Relaxed point defects in Mg2PN3 (Cmc21)

Each is one defect in a periodic cell, named by the atoms that it adds and removes. Nearby atoms may have rearranged, and its site needn't be the most stable one. Unless it was free, the lattice is the bulk crystal's, which may come from another functional.

Si in place of one P atom (Mg24N36P11Si, charge +1), loosely relaxed in r2SCAN:
72
Lattice="9.7231 0 0 4.8615 8.4797 0 4.8615 2.8266 9.416" pbc="T T T"
Mg 6.478 3.785 0.046
Mg 8.092 6.594 0.09
N 6.195 1.734 0.188
N 11.122 4.487 0.178
N 13.155 7.322 0.183
N 3.468 1.683 0.311
N 8.415 4.51 0.338
N 6.15 7.441 0.337
N 9.717 2.145 0.449
N 4.855 5.034 0.583
N 9.752 7.854 0.593
Si 9.535 1.855 2.112
P 4.857 4.741 2.249
Mg 6.39 1.879 2.321
Mg 11.385 4.687 2.25
Mg 12.901 7.465 2.301
P 9.711 7.559 2.25
Mg 3.306 1.949 2.401
Mg 8.129 4.751 2.435
Mg 6.412 7.439 2.437
N 8.206 0.99 2.522
N 6.228 3.948 2.565
N 3.52 3.95 2.635
N 11.017 6.679 2.615
N 8.315 6.805 2.555
N 11.025 1.798 2.948
N 4.805 6.276 2.922
N 9.709 9.085 2.949
N 10.115 3.22 3.05
P 14.556 6.584 4.577
P 9.747 9.387 4.617
Mg 12.964 9.386 4.61
P 9.807 3.691 4.682
Mg 6.451 3.764 4.68
N 8.428 4.542 4.695
Mg 11.314 6.526 4.726
Mg 8.161 6.653 4.689
Mg 13.013 3.749 4.765
N 6.214 7.426 4.828
N 6.243 1.725 4.916
N 13.201 7.367 4.945
Mg 16.158 9.505 4.917
N 3.53 1.688 4.992
N 11.114 4.489 5.107
N 4.883 5.061 5.263
N 9.783 7.854 5.297
N 9.59 2.198 5.366
Mg 8.172 4.716 6.936
P 14.593 4.756 6.919
Mg 16.173 7.521 7.042
P 9.763 7.562 6.96
Mg 12.983 7.553 7.037
Mg 11.321 10.36 6.997
P 14.515 10.375 7.01
Mg 17.881 10.351 7.104
N 6.269 3.962 7.188
Mg 11.326 4.704 7.179
N 8.377 6.748 7.228
N 15.92 9.587 7.247
N 13.262 3.921 7.278
N 11.104 6.762 7.341
N 13.186 9.568 7.409
N 14.565 6.295 7.603
N 9.661 3.439 7.67
N 9.765 9.098 7.663
P 9.693 3.734 9.328
Mg 6.465 3.777 9.25
P 14.599 6.534 9.279
P 9.696 9.397 9.326
Mg 12.954 3.723 9.388
Mg 8.167 6.552 9.352
Mg 16.123 9.374 9.353

Si in place of one P atom (Mg64N96P31Si, charge -1), relaxed in r2SCAN:
192
Lattice="-9.7231 0 9.416 9.7231 0 9.416 0 11.3063 9.416" pbc="T T T"
Si 0 1.908 2.24
N -1.446 1.065 2.56
N 1.446 1.066 2.561
N 0 3.511 2.968
Mg -1.593 0.938 4.639
Mg 1.592 0.938 4.639
P 0 3.762 4.598
N -3.509 1.713 4.949
N 3.509 1.712 4.949
N 0 2.208 5.287
P 0 1.912 6.945
P 0 7.561 6.956
Mg -3.263 1.886 7.052
Mg 3.264 1.886 7.052
Mg -1.586 4.712 7.066
Mg 1.586 4.713 7.066
N -1.361 1.113 7.3
N 1.362 1.114 7.3
N -3.497 3.94 7.303
N 3.497 3.939 7.303
N -1.364 6.767 7.303
N 1.365 6.768 7.303
N -4.85 0.614 7.639
N 4.851 0.614 7.639
N 0 9.094 7.634
N 0 3.444 7.65
P -4.851 0.914 9.305
P 4.851 0.914 9.305
P 0 3.734 9.311
P 0 9.384 9.302
Mg -1.582 0.936 9.41
Mg 1.581 0.936 9.409
Mg -6.458 3.764 9.41
Mg -3.274 3.759 9.416
Mg 3.274 3.759 9.417
Mg 6.458 3.765 9.409
Mg -1.587 6.589 9.418
Mg 1.587 6.589 9.417
Mg -8.14 0.947 9.465
Mg 8.139 0.947 9.468
N -6.206 1.719 9.627
N -3.483 1.706 9.649
N 3.483 1.705 9.649
N 6.206 1.72 9.627
N -3.497 7.361 9.647
N 3.497 7.36 9.647
N -1.363 4.534 9.653
N 1.364 4.535 9.653
N 0 2.203 10.005
N -4.86 5.032 9.996
N 4.861 5.032 9.996
N 0 7.85 9.997
P 0 1.907 11.669
P -4.865 4.735 11.663
P 4.865 4.735 11.663
P 0 7.563 11.663
Mg -6.444 1.873 11.756
Mg -3.27 1.882 11.769
Mg 3.27 1.882 11.769
Mg 6.445 1.873 11.756
Mg -1.589 4.71 11.773
Mg 1.589 4.711 11.773
Mg -3.276 7.535 11.767
Mg 3.276 7.535 11.767
Mg -1.599 10.369 11.759
Mg 1.599 10.37 11.759
N -1.363 1.108 12.007
N 1.363 1.108 12.007
N -6.226 3.939 11.996
N -3.498 3.938 12.002
N 3.498 3.938 12.002
N 6.227 3.94 11.997
N -1.366 6.763 12.001
N 1.366 6.764 12.001
N -3.512 9.577 11.998
N 3.512 9.576 11.997
N 0 3.443 12.349
N 0 9.093 12.346
N -4.846 0.611 12.355
N 4.847 0.611 12.355
N -4.863 6.27 12.351
N 4.864 6.27 12.351
P -4.857 0.912 14.02
P 4.857 0.912 14.02
P 0 3.738 14.016
P -4.864 6.564 14.017
P 4.864 6.564 14.017
P 0 9.389 14.012
Mg -1.586 0.933 14.132
Mg 1.585 0.934 14.131
Mg -6.466 3.76 14.115
Mg -3.276 3.76 14.126
Mg 3.276 3.759 14.127
Mg 6.466 3.761 14.115
Mg -8.135 6.581 14.119
Mg -1.589 6.59 14.122
Mg 1.588 6.591 14.122
Mg 8.134 6.58 14.12
Mg -6.452 9.416 14.123
Mg -3.272 9.417 14.115
Mg 3.271 9.417 14.116
Mg 6.452 9.416 14.123
N -1.366 4.538 14.348
N 1.366 4.539 14.348
N -3.49 1.707 14.359
N 3.49 1.707 14.359
N -8.354 4.549 14.394
N 8.354 4.548 14.394
N -6.227 7.364 14.356
N -3.499 7.36 14.356
N 3.499 7.359 14.356
N 6.227 7.364 14.356
N -1.364 10.179 14.358
N 1.364 10.18 14.358
N 0 2.203 14.694
N -4.868 5.03 14.704
N 4.868 5.03 14.704
N 0 7.853 14.7
N -4.862 10.681 14.704
N 4.862 10.681 14.704
P 0 1.913 16.369
P -4.865 4.735 16.371
P 4.865 4.735 16.371
P 0 7.568 16.365
P -4.856 10.388 16.369
P 4.856 10.388 16.37
Mg -3.271 1.882 16.488
Mg 3.272 1.882 16.487
Mg -1.587 4.714 16.478
Mg 1.587 4.715 16.479
Mg -6.453 7.539 16.477
Mg -3.272 7.54 16.474
Mg 3.273 7.539 16.474
Mg 6.453 7.54 16.477
Mg -1.585 10.375 16.462
Mg 1.586 10.375 16.462
N -1.366 1.116 16.706
N 1.367 1.117 16.707
N -3.499 3.941 16.7
N 3.499 3.941 16.7
N -1.365 6.772 16.702
N 1.365 6.773 16.702
N -6.22 9.591 16.71
N -3.492 9.59 16.708
N 3.492 9.589 16.708
N 6.221 9.591 16.71
N 0 3.462 17.015
N -4.862 6.271 17.057
N 4.862 6.271 17.057
N 0 9.101 17.056
P 0 3.723 18.693
P -4.862 6.564 18.724
P 4.862 6.564 18.724
P 0 9.392 18.722
Mg -1.585 6.585 18.825
Mg 1.585 6.585 18.824
Mg -6.448 9.417 18.832
Mg -3.27 9.417 18.828
Mg 3.27 9.416 18.829
Mg 6.448 9.418 18.831
N -1.365 4.545 19.03
N 1.365 4.546 19.029
N -8.355 10.173 19.046
N 8.356 10.172 19.047
N -3.498 7.363 19.06
N 3.498 7.362 19.06
N -1.363 10.189 19.065
N 1.363 10.19 19.065
N 0 2.22 19.333
N 0 7.86 19.41
N -4.855 10.686 19.413
N 4.855 10.686 19.413
P 0 7.563 21.077
P -4.853 10.385 21.08
P 4.853 10.385 21.081
Mg -1.571 4.699 21.163
Mg 1.572 4.699 21.163
Mg -3.269 7.536 21.182
Mg 3.27 7.535 21.181
Mg -1.585 10.364 21.185
Mg 1.586 10.364 21.185
N -1.364 6.767 21.413
N 1.364 6.767 21.414
N -3.487 9.588 21.417
N 3.487 9.587 21.416
N 0 9.097 21.77
P 0 9.387 23.438
N -1.364 10.185 23.778
N 1.364 10.186 23.778
N 0 7.852 24.12
Mg -1.588 10.374 25.91
Mg 1.589 10.375 25.911
